Relaxed structures from a DFT study of Zn on Ge's site at the 90° Shockley partial in Ge (Fd-3m)

They can include metastable forms and reference structures, such as a clean host or a free molecule. Learned potentials proposed many of the starting structures, and made any amorphous part.

The defect in the dipole's cell (Ge575Zn), relaxed in r2SCAN:
576
Lattice="19.6782 -19.7375 0.0104 21.9969 19.7375 -0.0297 0 0 16.0607" pbc="T T T"
Ge 20.503 -16.857 0.017
Ge 22.786 -16.021 0.015
Ge 15.739 -13.561 0.011
Ge 22.694 -13.562 0.011
Ge 18.057 -12.737 0.013
Ge 24.973 -12.697 0.008
Ge 11.011 -10.296 0.013
Ge 18.021 -10.269 0.01
Ge 24.944 -10.254 0.004
Ge 20.342 -9.452 0.008
Ge 20.371 -6.988 0.009
Ge 27.261 -6.998 -0.004
Ge 15.731 -6.158 0.003
Ge 22.694 -6.167 0.005
Ge 29.569 -6.202 0.016
Ge 8.613 -6.148 0.009
Ge 29.596 -3.759 0.032
Ge 36.3 -3.78 -0.009
Ge 8.528 -3.669 -0.001
Ge 15.833 -3.687 0.004
Ge 22.799 -3.704 0.004
Ge 3.828 -2.881 0.023
Ge 18.206 -2.878 0.004
Ge 25.128 -2.882 -0.003
Ge 18.524 -0.425 0.011
Ge 1.126 0.412 0.035
Ge 20.859 0.415 -0.008
Ge 35.53 2.836 0.001
Ge 7.674 2.918 -0.003
Ge 21.161 2.868 0.003
Ge 14.362 3.021 0.017
Ge 23.512 3.693 0.004
Ge 37.834 3.707 -0.012
Ge 16.665 3.767 0.005
Ge 30.666 6.068 0.013
Ge 16.725 6.205 0.008
Ge 23.618 6.157 0
Ge 33.007 6.935 -0.012
Ge 19.031 7.007 0.001
Ge 25.962 6.961 0.004
Ge 25.988 9.433 -0.002
Ge 12.158 9.463 -0.011
Ge 19.049 9.455 0.004
Ge 14.457 10.263 0.025
Ge 21.354 10.28 -0.005
Ge 28.32 10.251 0.01
Ge 21.314 12.739 -0.007
Ge 28.292 12.732 -0.004
Ge 16.714 13.519 -0.012
Ge 23.621 13.56 -0.009
Ge 23.521 16.022 -0.01
Ge 18.883 16.834 -0.01
Ge 31.883 -2.934 0.142
Ge 3.492 -0.416 0.085
Ge 7.95 0.447 0.074
Ge 30.675 3.554 0.071
Ge 14.426 12.7 0.061
Ge 13.926 0.643 0.276
Ge 32.359 -0.544 0.637
Ge 11.605 0.65 1.306
Ge 34.714 -0.594 1.742
Ge 11.044 3.003 1.844
Ge 12.197 -6.085 1.945
Ge 12.233 -3.578 1.877
Ge 24.348 0.395 1.941
Ge 8.718 7.068 1.941
Ge 17.042 -16.853 2.022
Ge 19.338 -16.019 2.026
Ge 19.232 -13.561 2.019
Ge 26.125 -13.525 2
Ge 14.523 -12.776 2.018
Ge 21.535 -12.738 2.016
Ge 14.512 -10.284 2.01
Ge 21.497 -10.281 2.013
Ge 28.377 -10.244 1.985
Ge 16.847 -9.456 2.02
Ge 30.691 -9.488 2.006
Ge 9.841 -9.443 2.025
Ge 23.798 -9.45 2.014
Ge 30.68 -7.064 2.013
Ge 16.877 -6.977 2.023
Ge 23.82 -7.002 2.013
Ge 9.845 -6.931 2.012
Ge 19.22 -6.168 2.019
Ge 26.126 -6.19 2.005
Ge 5.033 -3.693 2.035
Ge 19.327 -3.7 2.023
Ge 26.204 -3.746 2.006
Ge 35.196 -2.979 2.014
Ge 21.676 -2.877 2.012
Ge 28.499 -2.941 2.041
Ge 7.355 -2.83 2.044
Ge 14.677 -2.816 1.989
Ge 28.925 -0.532 1.965
Ge 21.974 -0.421 1.992
Ge 17.493 0.423 2.041
Ge 39.355 0.419 1.99
Ge 24.676 2.849 1.995
Ge 4.265 2.886 2.016
Ge 17.724 2.882 2.016
Ge 27.078 3.621 1.992
Ge 34.214 3.581 1.996
Ge 20.047 3.702 2.012
Ge 6.51 3.768 1.981
Ge 13.274 3.898 1.998
Ge 27.141 6.107 1.997
Ge 34.188 6.086 1.992
Ge 20.151 6.161 2.008
Ge 13.301 6.305 2.011
Ge 29.504 6.902 2.035
Ge 15.611 7.038 2.016
Ge 22.472 6.989 2.006
Ge 29.513 9.413 2.012
Ge 15.611 9.469 2.026
Ge 22.503 9.452 2.005
Ge 17.904 10.285 2.009
Ge 24.826 10.272 2.003
Ge 17.859 12.73 2.008
Ge 24.796 12.74 2.001
Ge 20.15 13.555 2.002
Ge 27.117 13.574 2.003
Ge 20.044 16.008 1.995
Ge 22.326 16.845 1.994
Ge 22.007 19.308 2.004
Ge 32.958 -6.24 2.094
Ge 15.179 -0.383 2.086
Ge 4.668 0.432 2.09
Ge 31.859 2.68 2.078
Ge 32.916 -3.801 2.165
Ge 7.083 -0.358 2.198
Zn 31.13 0.359 2.527
Ge 11.742 -0.356 3.609
Ge 35.735 0.36 3.833
Ge 11.129 -2.766 3.912
Ge 38.155 -0.434 3.939
Ge 27.707 0.326 3.917
Ge 9.889 3.854 3.865
Ge 9.874 6.279 3.925
Ge 20.512 -16.852 4.032
Ge 22.792 -16.012 4.033
Ge 15.731 -13.581 4.022
Ge 22.691 -13.56 4.025
Ge 18.05 -12.751 4.026
Ge 24.979 -12.729 4.019
Ge 11.009 -10.308 4.028
Ge 18.021 -10.283 4.023
Ge 24.939 -10.283 4.017
Ge 20.342 -9.463 4.022
Ge 27.233 -9.463 4.001
Ge 13.336 -9.431 4.01
Ge 20.373 -7 4.021
Ge 27.235 -7.032 4.012
Ge 13.351 -6.925 3.988
Ge 29.546 -6.293 4.019
Ge 22.691 -6.171 4.019
Ge 8.683 -6.061 4.031
Ge 15.712 -6.131 4.028
Ge 29.563 -3.882 4.028
Ge 36.315 -3.76 4.04
Ge 22.796 -3.714 4.017
Ge 15.788 -3.648 4.036
Ge 8.669 -3.537 4.024
Ge 3.798 -2.891 4.032
Ge 18.182 -2.863 4.032
Ge 25.116 -2.89 4.012
Ge 3.471 -0.426 4.037
Ge 25.374 -0.436 3.979
Ge 1.143 0.421 4.012
Ge 20.877 0.413 4.034
Ge 28.206 2.767 4.021
Ge 35.493 2.836 3.982
Ge 14.298 2.91 3.982
Ge 21.174 2.868 4.014
Ge 7.622 3.017 4.015
Ge 16.61 3.713 4.019
Ge 23.526 3.69 4
Ge 37.814 3.685 3.995
Ge 16.702 6.168 4.02
Ge 23.63 6.159 4.006
Ge 33.002 6.919 4.008
Ge 19.013 6.984 4.013
Ge 25.977 6.966 3.999
Ge 12.162 7.073 4.016
Ge 19.038 9.437 4.011
Ge 26.007 9.449 4.004
Ge 12.153 9.494 4.022
Ge 14.462 10.259 4.037
Ge 21.342 10.267 4.013
Ge 28.345 10.283 4.01
Ge 21.304 12.726 4.009
Ge 28.339 12.784 4.004
Ge 16.713 13.534 4.025
Ge 23.608 13.549 4.006
Ge 23.5 16.008 4
Ge 18.888 16.851 3.998
Ge 18.503 -0.409 4.088
Ge 14.036 0.447 4.066
Ge 30.664 3.51 4.09
Ge 30.66 6.04 4.065
Ge 14.437 12.688 4.065
Ge 31.777 -2.941 4.199
Ge 8.05 0.627 4.3
Ge 31.185 -0.574 4.778
Ge 10.361 0.64 5.343
Ge 28.894 -0.655 5.797
Ge 39.342 0.406 5.944
Ge 10.926 2.982 5.873
Ge 17.02 -16.865 6.035
Ge 19.322 -16.032 6.04
Ge 19.224 -13.57 6.036
Ge 26.124 -13.511 6.041
Ge 14.551 -12.745 6.029
Ge 21.528 -12.746 6.035
Ge 14.526 -10.266 6.015
Ge 21.49 -10.289 6.032
Ge 28.384 -10.257 6.004
Ge 23.792 -9.463 6.025
Ge 30.684 -9.461 6.038
Ge 9.839 -9.45 6.036
Ge 16.858 -9.449 6.027
Ge 16.888 -6.979 6.025
Ge 23.81 -7.016 6.028
Ge 30.678 -7.037 6.047
Ge 9.843 -6.943 6.035
Ge 19.229 -6.169 6.027
Ge 26.113 -6.211 6.021
Ge 12.191 -6.094 6.011
Ge 26.17 -3.777 6.026
Ge 5.015 -3.714 6.028
Ge 19.338 -3.707 6.026
Ge 12.219 -3.589 5.986
Ge 28.468 -3.031 6.018
Ge 21.685 -2.877 6.025
Ge 35.16 -2.918 6.033
Ge 7.317 -2.826 6.02
Ge 21.991 -0.425 6.032
Ge 34.87 -0.448 5.964
Ge 24.328 0.412 6.008
Ge 4.271 2.898 6.029
Ge 17.71 2.875 6.029
Ge 24.651 2.864 6.015
Ge 13.236 3.744 5.999
Ge 20.044 3.695 6.019
Ge 27.033 3.658 6.002
Ge 34.307 3.656 6.026
Ge 6.522 3.79 6.045
Ge 27.123 6.134 6.014
Ge 34.23 6.134 6.014
Ge 13.27 6.191 6.007
Ge 20.148 6.158 6.02
Ge 29.477 6.939 6.038
Ge 8.733 7.047 5.96
Ge 15.576 6.995 6.027
Ge 22.475 6.978 6.015
Ge 15.592 9.439 6.04
Ge 22.502 9.442 6.016
Ge 29.503 9.435 6.023
Ge 17.897 10.251 6.02
Ge 24.826 10.258 6.013
Ge 17.865 12.694 6.015
Ge 24.79 12.727 6.01
Ge 20.146 13.556 6.014
Ge 27.108 13.555 6.01
Ge 20.049 16.015 6.008
Ge 22.334 16.848 6.008
Ge 22.032 19.316 5.983
Ge 32.974 -6.259 6.086
Ge 32.939 -3.832 6.136
Ge 14.632 -2.815 6.069
Ge 6.803 -0.386 6.128
Ge 4.5 0.429 6.067
Ge 17.322 0.429 6.098
Ge 31.99 2.774 6.133
Ge 14.896 -0.346 6.204
Ge 32.59 0.355 6.494
Ge 10.227 -0.39 7.621
Ge 10.851 -2.804 7.918
Ge 27.921 0.335 7.871
Ge 36.034 0.374 7.931
Ge 9.892 3.84 7.913
Ge 20.507 -16.857 8.047
Ge 22.788 -16.02 8.046
Ge 15.735 -13.568 8.042
Ge 22.696 -13.561 8.042
Ge 18.053 -12.74 8.045
Ge 24.975 -12.695 8.039
Ge 11.008 -10.302 8.047
Ge 18.02 -10.271 8.041
Ge 24.947 -10.252 8.036
Ge 13.343 -9.457 8.025
Ge 20.342 -9.452 8.039
Ge 27.248 -9.433 8.012
Ge 13.376 -6.968 8.002
Ge 20.372 -6.988 8.04
Ge 27.268 -6.993 8.027
Ge 15.729 -6.16 8.034
Ge 22.695 -6.165 8.036
Ge 8.612 -6.148 8.039
Ge 36.317 -3.794 8.013
Ge 8.527 -3.67 8.029
Ge 15.832 -3.69 8.035
Ge 22.799 -3.703 8.039
Ge 18.204 -2.879 8.035
Ge 25.13 -2.881 8.03
Ge 18.525 -0.426 8.04
Ge 25.507 -0.434 7.969
Ge 38.338 -0.436 7.991
Ge 20.86 0.415 8.02
Ge 28.21 2.802 7.989
Ge 35.524 2.815 8.032
Ge 7.675 2.916 8.027
Ge 21.161 2.868 8.03
Ge 14.363 3.021 8.046
Ge 23.512 3.692 8.026
Ge 37.826 3.703 8.027
Ge 16.665 3.768 8.034
Ge 30.651 6.078 8.041
Ge 16.724 6.207 8.035
Ge 23.618 6.155 8.027
Ge 9.867 6.263 7.968
Ge 32.998 6.929 8.018
Ge 12.166 7.037 8.01
Ge 19.032 7.006 8.029
Ge 25.962 6.958 8.026
Ge 25.988 9.432 8.025
Ge 12.159 9.46 8.018
Ge 19.049 9.455 8.031
Ge 28.32 10.249 8.034
Ge 21.354 10.279 8.024
Ge 21.313 12.737 8.021
Ge 28.291 12.731 8.023
Ge 16.719 13.508 8.016
Ge 23.62 13.558 8.02
Ge 23.519 16.02 8.018
Ge 18.891 16.833 8.017
Ge 29.576 -6.193 8.051
Ge 29.61 -3.747 8.059
Ge 3.826 -2.882 8.05
Ge 3.494 -0.417 8.111
Ge 1.13 0.412 8.061
Ge 7.948 0.447 8.103
Ge 30.624 3.576 8.06
Ge 14.458 10.257 8.051
Ge 14.43 12.692 8.085
Ge 31.92 -2.979 8.187
Ge 13.927 0.643 8.305
Ge 32.5 -0.647 8.761
Ge 11.605 0.649 9.335
Ge 34.808 -0.633 9.779
Ge 12.233 -3.578 9.907
Ge 11.045 3.002 9.873
Ge 19.236 -13.559 10.049
Ge 26.125 -13.529 10.031
Ge 14.504 -12.799 10.048
Ge 21.538 -12.733 10.046
Ge 14.501 -10.301 10.041
Ge 21.502 -10.275 10.043
Ge 28.377 -10.25 10.015
Ge 30.69 -9.496 10.035
Ge 23.804 -9.441 10.044
Ge 30.681 -7.077 10.042
Ge 23.831 -6.989 10.043
Ge 9.843 -6.93 10.043
Ge 19.217 -6.171 10.049
Ge 26.141 -6.172 10.035
Ge 12.196 -6.084 9.974
Ge 26.231 -3.718 10.038
Ge 35.223 -3.026 10.047
Ge 21.671 -2.877 10.043
Ge 14.676 -2.815 10.02
Ge 28.798 -0.456 9.996
Ge 21.962 -0.421 10.026
Ge 24.331 0.402 9.976
Ge 39.376 0.419 10.015
Ge 4.266 2.884 10.046
Ge 17.725 2.883 10.045
Ge 24.663 2.855 10.027
Ge 34.172 3.524 10.028
Ge 27.058 3.637 10.023
Ge 20.05 3.703 10.042
Ge 6.511 3.766 10.011
Ge 13.275 3.897 10.028
Ge 34.16 6.047 10.022
Ge 27.133 6.119 10.029
Ge 20.152 6.161 10.037
Ge 13.302 6.304 10.041
Ge 15.611 7.037 10.046
Ge 22.474 6.987 10.035
Ge 8.717 7.065 9.97
Ge 29.509 9.421 10.043
Ge 22.503 9.451 10.034
Ge 17.906 10.281 10.04
Ge 24.826 10.268 10.032
Ge 17.864 12.725 10.038
Ge 24.796 12.738 10.031
Ge 20.152 13.553 10.032
Ge 27.116 13.572 10.032
Ge 20.048 16.004 10.024
Ge 22.328 16.843 10.024
Ge 22.021 19.307 10.031
Ge 17.049 -16.855 10.051
Ge 19.342 -16.017 10.055
Ge 16.839 -9.465 10.05
Ge 9.839 -9.441 10.055
Ge 16.873 -6.985 10.053
Ge 32.969 -6.282 10.132
Ge 5.031 -3.694 10.065
Ge 19.323 -3.703 10.054
Ge 28.544 -2.919 10.074
Ge 7.353 -2.831 10.074
Ge 15.179 -0.383 10.116
Ge 4.666 0.43 10.12
Ge 17.494 0.425 10.071
Ge 31.708 2.757 10.137
Ge 29.494 6.917 10.064
Ge 15.612 9.467 10.056
Ge 32.954 -3.859 10.191
Ge 7.081 -0.359 10.228
Ge 31.089 0.35 10.456
Ge 11.742 -0.356 11.639
Ge 11.128 -2.765 11.941
Ge 35.788 0.356 11.862
Ge 9.889 3.852 11.895
Ge 24.978 -12.731 12.048
Ge 24.938 -10.286 12.047
Ge 27.23 -9.468 12.03
Ge 13.334 -9.431 12.039
Ge 27.231 -7.04 12.042
Ge 13.35 -6.925 12.016
Ge 29.541 -6.309 12.045
Ge 22.693 -6.168 12.048
Ge 22.798 -3.71 12.045
Ge 25.12 -2.888 12.041
Ge 25.349 -0.429 12.02
Ge 38.189 -0.437 11.966
Ge 1.145 0.42 12.046
Ge 27.667 0.37 11.98
Ge 35.493 2.826 12.007
Ge 14.298 2.911 12.013
Ge 21.173 2.869 12.048
Ge 7.622 3.014 12.046
Ge 16.611 3.713 12.05
Ge 23.525 3.691 12.04
Ge 37.814 3.685 12.018
Ge 23.629 6.16 12.04
Ge 9.874 6.276 11.954
Ge 33 6.92 12.04
Ge 19.014 6.983 12.044
Ge 25.975 6.967 12.038
Ge 12.163 7.069 12.046
Ge 19.039 9.436 12.044
Ge 26.006 9.45 12.037
Ge 21.343 10.266 12.043
Ge 28.343 10.287 12.044
Ge 21.305 12.725 12.041
Ge 28.338 12.786 12.036
Ge 23.609 13.547 12.036
Ge 23.5 16.007 12.032
Ge 18.897 16.845 12.033
Ge 20.516 -16.853 12.062
Ge 22.794 -16.013 12.062
Ge 15.73 -13.584 12.05
Ge 22.691 -13.561 12.054
Ge 18.049 -12.751 12.053
Ge 11.007 -10.307 12.057
Ge 18.021 -10.283 12.052
Ge 20.342 -9.461 12.051
Ge 20.374 -6.998 12.05
Ge 8.681 -6.059 12.061
Ge 15.711 -6.131 12.058
Ge 29.564 -3.903 12.059
Ge 36.331 -3.775 12.081
Ge 15.786 -3.648 12.066
Ge 8.668 -3.537 12.055
Ge 3.799 -2.893 12.063
Ge 18.179 -2.863 12.062
Ge 3.472 -0.427 12.07
Ge 18.499 -0.409 12.12
Ge 14.036 0.447 12.096
Ge 20.872 0.415 12.069
Ge 28.171 2.804 12.07
Ge 30.646 6.077 12.106
Ge 16.703 6.169 12.051
Ge 12.154 9.489 12.052
Ge 14.466 10.247 12.074
Ge 14.446 12.672 12.108
Ge 16.719 13.521 12.059
Ge 31.794 -3.007 12.207
Ge 30.613 3.574 12.171
Ge 8.048 0.625 12.331
Ge 31.222 -0.656 12.743
Ge 10.36 0.639 13.373
Ge 28.909 -0.651 13.8
Ge 10.925 2.981 13.903
Ge 14.527 -10.263 14.044
Ge 28.384 -10.258 14.032
Ge 26.115 -6.209 14.049
Ge 12.19 -6.092 14.04
Ge 12.219 -3.588 14.016
Ge 28.478 -3.033 14.042
Ge 34.904 -0.446 13.972
Ge 39.342 0.406 13.984
Ge 13.235 3.744 14.03
Ge 34.315 3.663 14.05
Ge 34.234 6.14 14.042
Ge 13.27 6.191 14.039
Ge 8.733 7.045 13.988
Ge 22.474 6.979 14.049
Ge 22.502 9.443 14.048
Ge 24.825 10.259 14.046
Ge 24.79 12.728 14.042
Ge 20.147 13.555 14.047
Ge 27.109 13.555 14.043
Ge 20.052 16.014 14.046
Ge 22.337 16.847 14.043
Ge 22.031 19.315 14.02
Ge 17.022 -16.864 14.061
Ge 19.324 -16.031 14.065
Ge 19.225 -13.569 14.065
Ge 26.123 -13.512 14.07
Ge 14.555 -12.742 14.057
Ge 21.529 -12.746 14.063
Ge 21.49 -10.287 14.061
Ge 23.793 -9.462 14.054
Ge 30.686 -9.465 14.067
Ge 9.839 -9.447 14.066
Ge 16.859 -9.447 14.056
Ge 16.889 -6.977 14.054
Ge 23.811 -7.013 14.057
Ge 30.677 -7.041 14.076
Ge 9.843 -6.941 14.064
Ge 32.974 -6.26 14.121
Ge 19.229 -6.168 14.056
Ge 26.175 -3.773 14.052
Ge 5.015 -3.714 14.06
Ge 19.338 -3.706 14.055
Ge 21.684 -2.877 14.054
Ge 35.154 -2.919 14.059
Ge 7.317 -2.826 14.051
Ge 14.631 -2.815 14.1
Ge 21.987 -0.424 14.067
Ge 4.499 0.428 14.1
Ge 17.32 0.43 14.129
Ge 24.324 0.413 14.054
Ge 4.27 2.897 14.06
Ge 17.71 2.875 14.06
Ge 24.651 2.866 14.059
Ge 20.043 3.696 14.053
Ge 27.033 3.662 14.072
Ge 6.521 3.789 14.074
Ge 27.122 6.138 14.057
Ge 20.148 6.159 14.052
Ge 29.475 6.95 14.087
Ge 15.577 6.992 14.061
Ge 15.595 9.435 14.078
Ge 29.501 9.442 14.061
Ge 17.898 10.249 14.054
Ge 17.866 12.693 14.054
Ge 32.93 -3.833 14.181
Ge 6.803 -0.386 14.162
Ge 14.894 -0.345 14.235
Ge 31.991 2.799 14.152
Ge 32.628 0.383 14.416
Ge 10.229 -0.39 15.653
Ge 10.852 -2.804 15.949
Ge 27.975 0.3 15.932
Ge 9.891 3.841 15.944
Ge 27.246 -9.438 16.04
Ge 13.377 -6.964 16.031
Ge 25.535 -0.439 15.995
Ge 38.316 -0.437 16.027
Ge 36.007 0.385 15.976
Ge 28.252 2.778 16.034
Ge 9.866 6.265 15.998
Ge 12.165 7.039 16.042
Ge 13.347 -9.453 16.054
